Relaxed structures from a DFT study of an N vacancy near the interface of Si3N4 on the polar faces of GaN

They can include metastable forms and reference structures, such as a clean host or a free molecule. Learned potentials proposed many of the starting structures, and made any amorphous part.

A reaction's end (Ga75H22N145Si50, charge +2), relaxed in r2SCAN:
292
Lattice="11.4786 0 0 -0.4415 11.4701 0 -0.2932 -0.2245 23.9293" pbc="T T T"
H 7.229 10.282 0.006
N 10.175 1.245 0.413
N 0.038 6.639 0.519
N 9.193 4.4 0.669
N 3.035 5.766 0.736
N 1.722 0.397 0.788
N 7.008 1.952 0.763
N 6.134 4.979 0.758
N 2.186 8.841 0.807
N 10.545 9.624 0.762
N 4.307 11.093 0.781
N 3.847 2.706 0.853
N 8.304 7.352 0.906
N 5.262 8.079 0.863
N 7.412 10.394 0.992
Ga 8.739 2.5 1.252
Ga 11.025 4.804 1.31
Ga 9.218 10.936 1.307
Ga 6.536 0.268 1.444
Ga 0.371 1.483 1.377
Ga 5.741 3.163 1.41
Ga 4.764 6.274 1.377
Ga 1.78 7.035 1.366
Ga 10.123 7.832 1.352
Ga 0.854 10.142 1.372
Ga 3.39 0.881 1.468
Ga 2.797 4.131 1.549
Ga 7.859 5.563 1.456
Ga 3.928 9.341 1.487
Ga 6.998 8.605 1.55
N 8.806 2.493 3.248
N 11.009 4.795 3.24
N 0.372 1.73 3.291
N 4.806 6.303 3.339
N 1.712 7.075 3.322
N 10.117 7.831 3.296
N 0.825 10.113 3.336
N 9.231 10.927 3.275
N 6.543 0.192 3.388
N 3.481 0.937 3.4
N 5.666 3.25 3.356
N 2.591 4 3.407
N 7.887 5.541 3.364
N 7.008 8.601 3.446
N 3.917 9.355 3.397
Ga 1.703 0.427 4.002
Ga 10.089 1.224 3.987
Ga 7.024 1.985 3.969
Ga 3.931 2.706 4.047
Ga 0.811 3.497 3.986
Ga 9.232 4.258 3.95
Ga 6.111 5.025 4.011
Ga 3.037 5.822 4.02
Ga -0.04 6.577 3.983
Ga 8.358 7.327 4.016
Ga 5.236 8.073 4.049
Ga 2.133 8.856 4.018
Ga 10.541 9.633 3.974
Ga 7.46 10.416 4.005
Ga 4.36 11.143 4.059
N 10.106 1.215 5.933
N 7.018 1.981 5.923
N 0.821 3.498 5.924
N 9.234 4.268 5.896
N 6.122 5.028 5.942
N 3.031 5.797 5.949
N -0.055 6.565 5.923
N 8.352 7.337 5.944
N 10.538 9.637 5.92
N 7.463 10.406 5.945
N 1.695 0.448 5.95
N 3.912 2.734 5.974
N 5.233 8.083 5.974
N 2.136 8.865 5.954
N 4.352 11.151 5.991
Ga 6.57 0.201 6.603
Ga 3.456 0.954 6.63
Ga 0.388 1.722 6.626
Ga 8.776 2.489 6.579
Ga 5.687 3.24 6.597
Ga 2.584 4.012 6.607
Ga 10.99 4.779 6.584
Ga 7.897 5.543 6.554
Ga 4.799 6.294 6.609
Ga 1.713 7.079 6.596
Ga 10.113 7.864 6.591
Ga 7.012 8.616 6.576
Ga 3.903 9.36 6.612
Ga 0.815 10.139 6.625
Ga 9.224 10.901 6.608
N 8.769 2.492 8.524
N 5.675 3.232 8.538
N 11.001 4.784 8.527
N 7.889 5.557 8.485
N 4.796 6.282 8.544
N 1.722 7.082 8.527
N 10.118 7.896 8.535
N 7.003 8.62 8.511
N 3.898 9.349 8.543
N 6.555 0.189 8.555
N 3.452 0.961 8.572
N 0.396 1.723 8.586
N 2.583 4.012 8.552
N 0.824 10.143 8.585
N 9.222 10.904 8.56
Ga 9.214 4.295 9.127
Ga -0.049 6.594 9.14
Ga 8.342 7.347 9.117
Ga 5.242 8.078 9.144
Ga 10.093 1.222 9.196
Ga 7.002 1.974 9.189
Ga 3.905 2.745 9.22
Ga 0.839 3.509 9.245
Ga 6.139 5.012 9.16
Ga 3.019 5.795 9.201
Ga 2.14 8.853 9.224
Ga 7.451 10.391 9.188
Ga 4.325 11.134 9.178
Ga 1.713 0.437 9.287
Ga 10.552 9.672 9.282
N 9.204 4.337 11.047
N 8.35 7.373 11.03
N 10.069 1.24 11.132
N 6.148 4.982 11.106
N 3.01 5.797 11.143
N -0.055 6.63 11.056
N 5.251 8.043 11.076
N 4.282 11.09 11.109
N 6.999 1.958 11.153
N 3.901 2.755 11.171
N 0.832 3.525 11.235
N 2.15 8.828 11.177
N 7.435 10.39 11.152
N 1.723 0.426 11.265
N 10.559 9.738 11.31
Ga 6.481 0.151 11.713
Ga 8.78 2.562 11.701
Ga 10.965 4.864 11.656
Ga 7.877 5.62 11.715
Ga 4.802 6.247 11.705
Ga 10.096 7.894 11.732
Ga 7.004 8.583 11.704
Ga 5.674 3.215 11.775
Ga 1.68 7.046 11.817
Ga 3.937 9.279 11.751
Ga 3.497 0.961 11.863
Ga 0.356 1.71 11.855
Ga 2.607 4.048 11.925
Ga 9.131 10.997 11.865
Ga 0.932 10.101 12.006
H 3.783 1.123 13.447
H 0.213 1.528 13.393
N 6.101 -0.015 13.544
N 8.948 2.949 13.554
N 10.797 5.197 13.59
N 8.085 5.773 13.632
N 5.012 6.096 13.602
N 10 7.819 13.631
N 6.984 8.279 13.596
N 1.405 7.123 13.742
N 4.06 8.677 13.745
N 2.946 4.267 13.804
N 9.024 -0.008 13.933
N 5.576 3.131 13.866
H -0.011 4.534 14.007
N 1.567 9.814 13.958
H 6.547 3.38 14.092
Si 9.152 4.57 14.084
Si 8.403 7.415 14.147
H 4.268 9.616 14.121
Si 5.495 7.604 14.194
Si -0.215 6.835 14.263
Si 4.554 4.643 14.355
H 0.433 2.662 14.467
Si 2.384 8.335 14.478
H 9.321 10.962 14.479
Si 5.59 1.321 14.563
Si 6.958 11.168 14.614
Si 8.828 1.711 14.713
N 0.545 3.394 15.174
Si 0.891 10.597 15.248
N 7.247 1.367 15.278
Si 2.17 3.898 15.27
N 1.516 0.804 15.51
N 10.665 10.641 15.68
N 9.203 4.332 15.756
N 4.65 0.452 15.906
N 10.084 1.835 15.925
N 3.36 2.734 15.863
N 5.691 7.641 15.91
N 8.469 7.853 15.861
N 6.588 10.169 15.929
N -0.385 6.789 16.022
N 4.706 4.828 16.093
Si 10.605 3.459 16.189
N 2.802 8.042 16.175
Si -0.108 0.805 16.274
Si 3.017 1.168 16.282
H 9.035 5.127 16.357
N 1.95 5.249 16.405
Si 7.036 8.583 16.437
Si 9.806 7.585 16.897
Si 4.373 7.925 16.9
N 1.287 10.032 16.897
Si 5.268 10.86 16.91
Si 4.535 3.337 16.983
H 6.41 2.05 17.06
Si 3.446 5.387 17.201
Si 0.5 5.752 17.15
Si -0.364 10.196 17.296
N 4.251 9.573 17.542
N 11.067 4.211 17.638
Si 2.514 9.175 17.594
N 5.694 2.358 17.726
H 6.809 6.035 17.837
N 2.592 1.334 17.942
N -0.145 0.314 18.007
N 10.31 8.912 17.95
N 9.401 6.436 18.101
N 4.053 6.693 18.109
N 6.853 0.118 18.175
N 3.493 3.998 18.213
N 7.087 8.764 18.154
H 2.01 0.607 18.331
H 8.764 2.138 18.617
N 0.608 6.731 18.61
Si 7.925 5.995 18.794
Si 2.671 2.716 18.935
Si 7.371 10.359 18.874
Si 5.921 1.27 19.146
N 9.635 2.204 19.142
Si 10.058 3.885 19.067
N 2.098 8.866 19.345
Si 10.36 0.681 19.408
N 8.36 4.436 19.358
Si 10.562 6.515 19.38
N 8.976 10.67 19.516
Si 10.111 9.299 19.645
Si 6.49 8.133 19.711
Si 4.285 6.284 19.819
Si 1.606 7.289 19.936
N 4.965 -0.052 19.96
N 1.299 3.028 19.991
N 10.934 4.976 20.126
N 3.779 2.315 20.158
N 5.422 4.909 20.183
N 7.487 6.869 20.247
N 2.555 5.864 20.299
N 9.904 7.773 20.333
N 4.886 7.927 20.28
N 6.629 9.762 20.314
N 6.382 2.478 20.374
Si 7.102 4.038 20.429
Si 1.145 4.668 20.532
N 2.122 0.344 20.56
N -0.033 9.893 20.617
Si 1.709 10.083 20.595
Si 3.765 0.752 20.808
Si 4.882 3.373 20.757
Si 4.773 9.748 20.799
N 10.977 0.949 21.146
Si 1.108 1.622 21.095
H -0.4 10.694 21.142
Si 8.67 7.397 21.454
H 0.197 8.285 21.538
N 0.706 7.396 21.587
N 3.131 9.888 21.683
Si 7.249 10.107 21.908
N 8.351 0.302 22.154
N 7.348 4.307 22.173
N 8.197 8.761 22.323
N 4.49 3.656 22.422
N 0.835 4.884 22.361
N 9.529 6.037 22.36
N 5.524 10.161 22.405
H 7.556 0.834 22.531
N 4.055 0.95 22.492
Si 9.796 1.259 22.464
N 10.116 3.069 22.492
N 1.615 2.356 22.626
H 5.482 6.133 22.573
Si -0.228 6.33 22.64
Si 8.937 4.415 22.834
Si 5.778 4.732 22.935
H 1.722 5.131 22.857
Si 4.044 10.832 22.959
Si 3.425 2.416 23.06
Si 0.281 3.361 23.143
H 1.953 8.62 23.714
H 10.17 9.38 23.67
H 7.955 7.292 23.827
H 5.014 7.927 23.773

A reaction's end (Ga75H22N145Si50, charge +2), relaxed in r2SCAN:
292
Lattice="11.4786 0 0 -0.4415 11.4701 0 -0.2932 -0.2245 23.9293" pbc="T T T"
H 7.249 10.285 0.012
N 10.175 1.215 0.423
N 0.052 6.64 0.525
N 9.195 4.421 0.663
N 1.732 0.386 0.786
N 6.996 1.945 0.765
N 6.145 4.982 0.762
N 3.082 5.78 0.809
N 2.196 8.836 0.808
N 10.552 9.621 0.768
N 4.309 11.084 0.781
N 3.86 2.698 0.856
N 8.313 7.358 0.913
N 5.278 8.082 0.879
N 7.416 10.397 1.001
Ga 8.695 2.479 1.312
Ga 11.037 4.858 1.324
Ga 9.222 10.918 1.328
Ga 0.379 1.454 1.387
Ga 5.738 3.168 1.416
Ga 4.789 6.283 1.414
Ga 1.801 7.026 1.362
Ga 10.138 7.829 1.354
Ga 0.866 10.13 1.376
Ga 6.527 0.257 1.45
Ga 3.398 0.878 1.47
Ga 7.854 5.577 1.471
Ga 3.934 9.334 1.493
Ga 2.826 4.137 1.554
Ga 7.007 8.609 1.561
N 11.015 4.796 3.245
N 0.375 1.727 3.293
N 8.807 2.493 3.271
N 1.716 7.076 3.33
N 10.124 7.83 3.301
N 0.831 10.112 3.34
N 9.237 10.925 3.288
N 6.546 0.191 3.394
N 3.486 0.935 3.403
N 5.672 3.252 3.363
N 2.596 3.994 3.413
N 7.895 5.541 3.374
N 4.827 6.307 3.371
N 3.924 9.353 3.405
N 7.017 8.603 3.457
Ga 1.71 0.424 4.008
Ga 10.098 1.219 3.999
Ga 7.017 1.981 3.987
Ga 0.82 3.496 3.988
Ga 9.24 4.264 3.962
Ga 6.12 5.023 4.029
Ga 3.045 5.822 4.019
Ga -0.03 6.582 3.992
Ga 8.367 7.33 4.025
Ga 2.139 8.852 4.025
Ga 10.55 9.629 3.981
Ga 7.464 10.416 4.016
Ga 3.934 2.705 4.053
Ga 5.245 8.077 4.065
Ga 4.362 11.14 4.066
N 10.11 1.215 5.94
N 7.02 1.98 5.933
N 0.825 3.496 5.925
N 9.238 4.267 5.903
N -0.052 6.565 5.931
N 10.543 9.637 5.926
N 1.698 0.448 5.954
N 3.917 2.733 5.979
N 6.128 5.025 5.956
N 3.036 5.796 5.951
N 8.356 7.337 5.951
N 5.239 8.086 5.987
N 2.14 8.866 5.96
N 7.466 10.408 5.954
N 4.355 11.151 5.996
Ga 6.572 0.199 6.613
Ga 3.46 0.954 6.636
Ga 0.393 1.723 6.632
Ga 8.78 2.488 6.587
Ga 5.689 3.239 6.608
Ga 2.588 4.013 6.61
Ga 10.996 4.778 6.589
Ga 7.902 5.544 6.563
Ga 4.802 6.293 6.614
Ga 1.719 7.078 6.599
Ga 10.118 7.864 6.599
Ga 7.016 8.617 6.585
Ga 3.906 9.361 6.62
Ga 0.819 10.139 6.631
Ga 9.229 10.9 6.615
N 8.77 2.492 8.528
N 5.676 3.232 8.545
N 11.004 4.783 8.53
N 7.892 5.557 8.491
N 4.798 6.282 8.547
N 1.725 7.082 8.529
N 10.121 7.897 8.539
N 7.006 8.621 8.518
N 3.9 9.35 8.549
N 6.556 0.189 8.561
N 3.454 0.961 8.576
N 0.399 1.723 8.59
N 2.585 4.012 8.554
N 0.826 10.144 8.588
N 9.225 10.904 8.564
Ga 9.217 4.295 9.13
Ga -0.046 6.594 9.142
Ga 8.345 7.348 9.121
Ga 5.243 8.077 9.148
Ga 10.095 1.222 9.2
Ga 7.004 1.974 9.195
Ga 3.906 2.745 9.226
Ga 0.842 3.509 9.249
Ga 6.14 5.012 9.164
Ga 3.021 5.794 9.204
Ga 2.142 8.853 9.228
Ga 7.453 10.392 9.194
Ga 4.326 11.134 9.184
Ga 1.715 0.437 9.291
Ga 10.554 9.673 9.287
N 9.205 4.338 11.048
N 8.35 7.375 11.032
N 10.069 1.241 11.134
N 6.148 4.982 11.108
N 3.01 5.797 11.144
N -0.054 6.631 11.056
N 5.25 8.043 11.077
N 4.281 11.091 11.113
N 6.999 1.958 11.156
N 3.902 2.754 11.174
N 0.833 3.524 11.237
N 2.151 8.828 11.177
N 7.434 10.392 11.155
N 1.723 0.427 11.266
N 10.559 9.74 11.311
Ga 6.48 0.152 11.717
Ga 8.78 2.563 11.7
Ga 10.966 4.865 11.656
Ga 7.877 5.621 11.715
Ga 4.803 6.247 11.707
Ga 10.097 7.896 11.731
Ga 7.003 8.585 11.704
Ga 5.675 3.216 11.78
Ga 1.681 7.046 11.817
Ga 3.937 9.279 11.753
Ga 3.496 0.962 11.868
Ga 0.356 1.709 11.856
Ga 2.608 4.049 11.928
Ga 9.131 10.998 11.87
Ga 0.933 10.1 12.007
H 3.774 1.122 13.45
H 0.21 1.521 13.393
N 6.097 -0.012 13.547
N 8.945 2.951 13.55
N 10.795 5.2 13.586
N 8.083 5.777 13.629
N 5.013 6.097 13.603
N 9.999 7.822 13.628
N 6.982 8.282 13.593
N 1.404 7.124 13.739
N 4.06 8.677 13.743
N 2.949 4.269 13.803
N 9.021 -0.007 13.929
N 5.577 3.133 13.868
H -0.013 4.537 14.005
N 1.571 9.815 13.952
H 6.548 3.381 14.094
Si 9.149 4.573 14.079
Si 8.401 7.419 14.143
H 4.267 9.616 14.121
Si 5.495 7.605 14.192
Si -0.216 6.837 14.26
H 0.439 2.664 14.45
Si 4.555 4.645 14.358
Si 2.384 8.335 14.476
H 9.319 10.965 14.477
Si 5.589 1.324 14.568
Si 6.956 11.17 14.614
Si 8.826 1.713 14.708
N 0.546 3.395 15.159
Si 0.897 10.601 15.24
N 7.247 1.369 15.278
Si 2.17 3.9 15.268
N 1.521 0.808 15.503
N 9.2 4.331 15.749
N 10.67 10.646 15.664
N 4.648 0.455 15.908
N 10.086 1.836 15.911
N 3.36 2.736 15.862
N 5.689 7.643 15.907
N 8.466 7.858 15.852
N 6.585 10.173 15.928
N -0.387 6.79 16.015
N 4.705 4.829 16.095
Si 10.606 3.459 16.171
N 2.799 8.044 16.17
Si -0.105 0.809 16.257
Si 3.016 1.172 16.286
H 9.04 5.127 16.352
N 1.948 5.251 16.401
Si 7.034 8.586 16.431
Si 9.804 7.587 16.886
Si 4.37 7.925 16.897
N 1.288 10.036 16.89
Si 5.264 10.861 16.911
Si 4.531 3.338 16.987
H 6.407 2.053 17.065
Si 0.497 5.753 17.146
Si 3.441 5.388 17.202
Si -0.365 10.199 17.28
N 4.248 9.574 17.539
N 11.067 4.208 17.618
Si 2.51 9.174 17.592
N 5.689 2.359 17.73
H 6.795 6.052 17.825
N 2.585 1.343 17.944
N 10.302 8.92 17.932
N -0.147 0.319 17.99
N 9.392 6.439 18.085
N 4.052 6.696 18.103
N 7.084 8.765 18.148
N 6.849 0.119 18.176
N 3.487 3.999 18.212
H 2.013 0.61 18.336
N 0.594 6.737 18.599
H 8.729 2.141 18.659
Si 7.916 6.002 18.775
Si 2.66 2.726 18.943
Si 7.365 10.358 18.872
Si 10.044 3.893 19.034
Si 5.916 1.271 19.148
N 9.626 2.211 19.136
N 8.336 4.434 19.328
N 2.095 8.863 19.337
Si 10.356 0.685 19.378
Si 10.552 6.512 19.369
N 8.972 10.678 19.506
Si 10.106 9.303 19.625
Si 6.481 8.126 19.699
Si 4.258 6.282 19.818
Si 1.597 7.281 19.931
N 4.964 -0.059 19.96
N 1.29 3.03 20.003
N 10.9 4.971 20.096
N 3.776 2.311 20.159
N 5.406 4.909 20.18
N 7.483 6.865 20.237
N 2.547 5.865 20.281
N 9.892 7.781 20.312
N 4.878 7.925 20.273
N 6.624 9.751 20.309
N 6.382 2.484 20.377
Si 7.077 4.06 20.404
N 2.122 0.338 20.566
Si 1.117 4.666 20.597
N -0.039 9.899 20.593
Si 1.705 10.075 20.588
Si 3.767 0.746 20.809
Si 4.878 3.37 20.76
Si 4.761 9.732 20.793
N 10.976 0.965 21.133
Si 1.123 1.627 21.096
H -0.402 10.695 21.122
Si 8.67 7.401 21.44
H 0.154 8.257 21.513
N 0.694 7.391 21.562
N 3.124 9.879 21.68
Si 7.225 10.066 21.907
N 8.347 0.246 22.153
N 7.323 4.351 22.157
N 0.758 4.855 22.318
N 8.185 8.742 22.332
Si 9.806 1.14 22.441
N 4.506 3.644 22.428
N 9.535 6.071 22.36
N 5.514 10.131 22.406
H 7.573 0.799 22.545
N 4.077 0.939 22.492
N 1.667 2.332 22.626
H 5.441 6.148 22.583
Si -0.165 6.276 22.632
N 10.07 2.991 22.659
Si 8.877 4.528 22.825
Si 5.753 4.75 22.939
Si 4.042 10.816 22.956
Si 3.452 2.406 23.06
Si 0.475 3.451 23.18
H 9.868 2.875 23.649
H 1.963 8.613 23.715
H 10.177 9.374 23.676
H 7.962 7.308 23.834
H 5.024 7.917 23.789

A reaction's end (Ga75H22N145Si50, charge +2), relaxed in r2SCAN:
292
Lattice="11.4786 0 0 -0.4415 11.4701 0 -0.2932 -0.2245 23.9293" pbc="T T T"
H 7.24 10.31 0.009
N 10.165 1.237 0.422
N 0.057 6.622 0.529
N 9.191 4.408 0.67
N 1.711 0.49 0.756
N 7.005 1.967 0.764
N 6.156 5.004 0.757
N 3.09 5.811 0.8
N 2.188 8.872 0.797
N 10.558 9.642 0.751
N 4.303 11.104 0.784
N 3.872 2.725 0.856
N 8.323 7.374 0.911
N 5.281 8.102 0.874
N 7.417 10.413 0.997
Ga 8.74 2.512 1.249
Ga 11.022 4.815 1.318
Ga 10.153 7.836 1.339
Ga 0.861 10.186 1.338
Ga 9.223 10.944 1.313
Ga 6.539 0.283 1.45
Ga 0.327 1.543 1.422
Ga 5.774 3.199 1.433
Ga 4.799 6.302 1.409
Ga 1.795 7.046 1.353
Ga 3.406 0.904 1.483
Ga 2.82 4.171 1.539
Ga 7.879 5.586 1.46
Ga 3.934 9.347 1.492
Ga 7.016 8.623 1.555
N 11.014 4.805 3.247
N 0.371 1.744 3.317
N 8.81 2.505 3.25
N 1.717 7.096 3.323
N 10.131 7.848 3.29
N 0.836 10.148 3.305
N 9.238 10.94 3.28
N 6.547 0.206 3.392
N 3.483 0.953 3.401
N 5.676 3.27 3.368
N 2.597 4.011 3.4
N 7.9 5.557 3.369
N 4.83 6.323 3.367
N 3.925 9.37 3.401
N 7.019 8.617 3.451
Ga 1.707 0.444 4.015
Ga 10.084 1.235 4.001
Ga 7.031 1.998 3.977
Ga 0.82 3.519 3.994
Ga 9.239 4.27 3.955
Ga 6.128 5.045 4.027
Ga 3.047 5.842 4.011
Ga -0.031 6.593 3.981
Ga 8.373 7.344 4.016
Ga 2.135 8.874 4.01
Ga 10.554 9.649 3.964
Ga 7.467 10.429 4.01
Ga 3.936 2.727 4.051
Ga 5.248 8.093 4.061
Ga 4.366 11.156 4.064
N 10.109 1.226 5.942
N 7.023 1.991 5.928
N 0.828 3.509 5.929
N 9.239 4.277 5.901
N 3.037 5.809 5.945
N -0.05 6.576 5.923
N 8.359 7.349 5.945
N 2.138 8.881 5.948
N 10.548 9.65 5.913
N 7.468 10.418 5.949
N 1.7 0.46 5.956
N 3.917 2.746 5.975
N 6.131 5.038 5.955
N 5.239 8.099 5.982
N 4.355 11.164 5.993
Ga 6.575 0.21 6.608
Ga 3.462 0.967 6.635
Ga 0.391 1.735 6.631
Ga 8.78 2.5 6.587
Ga 5.692 3.251 6.603
Ga 2.591 4.027 6.609
Ga 10.995 4.791 6.586
Ga 7.906 5.556 6.559
Ga 4.803 6.306 6.61
Ga 1.719 7.091 6.591
Ga 10.121 7.877 6.591
Ga 7.019 8.627 6.581
Ga 3.905 9.372 6.614
Ga 0.82 10.149 6.629
Ga 9.231 10.909 6.611
N 8.771 2.499 8.529
N 5.677 3.239 8.541
N 11.004 4.791 8.528
N 7.893 5.565 8.489
N 4.799 6.29 8.544
N 1.725 7.091 8.524
N 10.122 7.905 8.534
N 7.007 8.628 8.514
N 3.9 9.358 8.544
N 6.557 0.196 8.558
N 3.455 0.97 8.575
N 0.399 1.73 8.59
N 2.586 4.02 8.553
N 0.827 10.151 8.587
N 9.226 10.91 8.561
Ga 9.217 4.302 9.129
Ga -0.045 6.602 9.139
Ga 8.347 7.355 9.119
Ga 5.244 8.085 9.145
Ga 10.095 1.228 9.198
Ga 7.004 1.98 9.193
Ga 3.908 2.753 9.224
Ga 0.842 3.516 9.247
Ga 6.142 5.02 9.161
Ga 3.022 5.803 9.202
Ga 2.143 8.86 9.226
Ga 7.454 10.397 9.191
Ga 4.328 11.141 9.181
Ga 1.716 0.444 9.29
Ga 10.555 9.679 9.286
N 9.205 4.339 11.048
N 8.351 7.377 11.031
N 10.07 1.242 11.133
N 6.149 4.985 11.106
N 3.01 5.801 11.143
N -0.054 6.634 11.054
N 5.25 8.046 11.076
N 4.282 11.093 11.111
N 6.999 1.96 11.156
N 3.903 2.758 11.173
N 0.833 3.527 11.236
N 2.151 8.832 11.177
N 7.435 10.393 11.153
N 1.725 0.429 11.266
N 10.56 9.742 11.312
Ga 6.481 0.153 11.717
Ga 8.78 2.564 11.7
Ga 10.965 4.867 11.655
Ga 7.878 5.623 11.714
Ga 4.802 6.249 11.706
Ga 10.097 7.897 11.733
Ga 7.003 8.586 11.704
Ga 5.676 3.219 11.78
Ga 1.68 7.049 11.817
Ga 3.937 9.281 11.753
Ga 3.498 0.965 11.865
Ga 0.356 1.712 11.855
Ga 2.607 4.052 11.926
Ga 9.131 10.999 11.869
Ga 0.933 10.103 12.009
H 0.213 1.518 13.391
N 6.095 -0.022 13.546
H 3.785 1.125 13.45
N 8.943 2.945 13.552
N 10.794 5.195 13.586
N 8.082 5.772 13.63
N 5.01 6.092 13.603
N 9.997 7.817 13.63
N 6.981 8.277 13.595
N 1.402 7.121 13.739
N 4.057 8.674 13.744
N 2.948 4.262 13.804
N 9.018 -0.013 13.932
N 5.576 3.128 13.868
H -0.014 4.531 14.003
N 1.568 9.812 13.959
H 6.547 3.375 14.097
Si 9.148 4.567 14.081
Si 8.4 7.414 14.145
H 4.265 9.612 14.122
Si 5.492 7.601 14.193
Si -0.218 6.831 14.261
Si 4.554 4.64 14.358
H 0.435 2.655 14.45
Si 2.382 8.331 14.477
H 9.316 10.958 14.478
Si 5.582 1.314 14.564
Si 6.953 11.161 14.617
Si 8.822 1.706 14.709
N 0.544 3.387 15.158
N 7.242 1.361 15.279
Si 2.168 3.891 15.267
Si 0.891 10.591 15.251
N 1.512 0.798 15.518
N 10.664 10.633 15.675
N 9.201 4.324 15.751
N 4.642 0.443 15.909
N 10.081 1.826 15.916
N 3.356 2.725 15.863
N 5.685 7.633 15.908
N 8.464 7.848 15.857
N 6.582 10.161 15.93
N -0.389 6.779 16.015
N 4.702 4.819 16.097
Si 10.605 3.449 16.174
N 2.797 8.035 16.172
Si -0.116 0.795 16.271
Si 3.011 1.163 16.291
H 9.039 5.116 16.357
N 1.947 5.239 16.402
Si 7.03 8.572 16.437
Si 9.802 7.573 16.89
Si 4.367 7.916 16.9
N 1.283 10.024 16.901
Si 5.258 10.848 16.91
Si 4.529 3.328 16.985
H 6.398 2.036 17.057
Si 0.496 5.741 17.148
Si 3.439 5.379 17.204
Si -0.371 10.184 17.291
N 4.243 9.563 17.545
N 11.069 4.191 17.623
Si 2.505 9.159 17.597
N 5.685 2.345 17.727
H 6.799 6.037 17.834
N 10.299 8.902 17.94
N -0.159 0.302 18.004
N 2.583 1.336 17.953
N 9.394 6.425 18.088
N 4.045 6.687 18.109
N 6.847 0.103 18.175
N 3.487 3.988 18.216
N 7.074 8.746 18.155
H 2.001 0.604 18.333
H 8.753 2.133 18.578
N 0.6 6.73 18.594
Si 7.92 5.99 18.785
Si 2.66 2.719 18.95
Si 7.356 10.337 18.873
Si 10.048 3.875 19.048
Si 5.926 1.258 19.144
N 9.614 2.191 19.121
N 8.347 4.423 19.334
N 2.096 8.843 19.345
Si 10.323 0.662 19.387
Si 10.56 6.497 19.368
N 8.959 10.648 19.507
Si 10.101 9.278 19.635
Si 6.483 8.11 19.716
Si 4.26 6.273 19.823
Si 1.598 7.255 19.935
N 4.961 -0.054 19.966
N 1.292 3.011 20.031
N 10.918 4.961 20.09
N 3.757 2.318 20.187
N 5.418 4.907 20.171
N 7.488 6.853 20.248
N 2.549 5.839 20.289
N 9.899 7.755 20.322
N 4.876 7.914 20.284
N 6.616 9.743 20.316
N 6.379 2.475 20.367
Si 7.101 4.042 20.419
N 2.11 0.318 20.555
Si 1.111 4.65 20.621
N -0.044 9.873 20.607
Si 1.697 10.05 20.588
Si 4.889 3.374 20.734
Si 3.751 0.742 20.804
Si 4.766 9.73 20.797
Si 1.057 1.58 21.023
N 10.938 0.922 21.128
H -0.417 10.669 21.132
Si 8.685 7.368 21.461
H 0.15 8.203 21.525
N 0.705 7.346 21.568
N 3.122 9.886 21.684
Si 7.242 10.075 21.909
N 8.328 0.274 22.157
N 7.342 4.32 22.162
N 0.766 4.781 22.348
N 8.198 8.739 22.322
N 4.539 3.666 22.414
N 9.543 6.023 22.367
N 5.517 10.136 22.41
H 7.527 0.807 22.517
N 4.048 0.935 22.496
Si 9.754 1.246 22.457
N 10.039 3.023 22.491
Si -0.162 6.227 22.64
H 5.481 6.16 22.567
N 1.534 2.19 22.678
Si 8.928 4.416 22.826
Si 5.802 4.769 22.934
Si 4.045 10.811 22.961
Si 3.572 2.434 23.077
Si 0.207 3.389 23.126
H 1.469 1.322 23.31
H 1.968 8.631 23.704
H 10.165 9.391 23.66
H 7.972 7.313 23.83
H 5.028 7.937 23.784
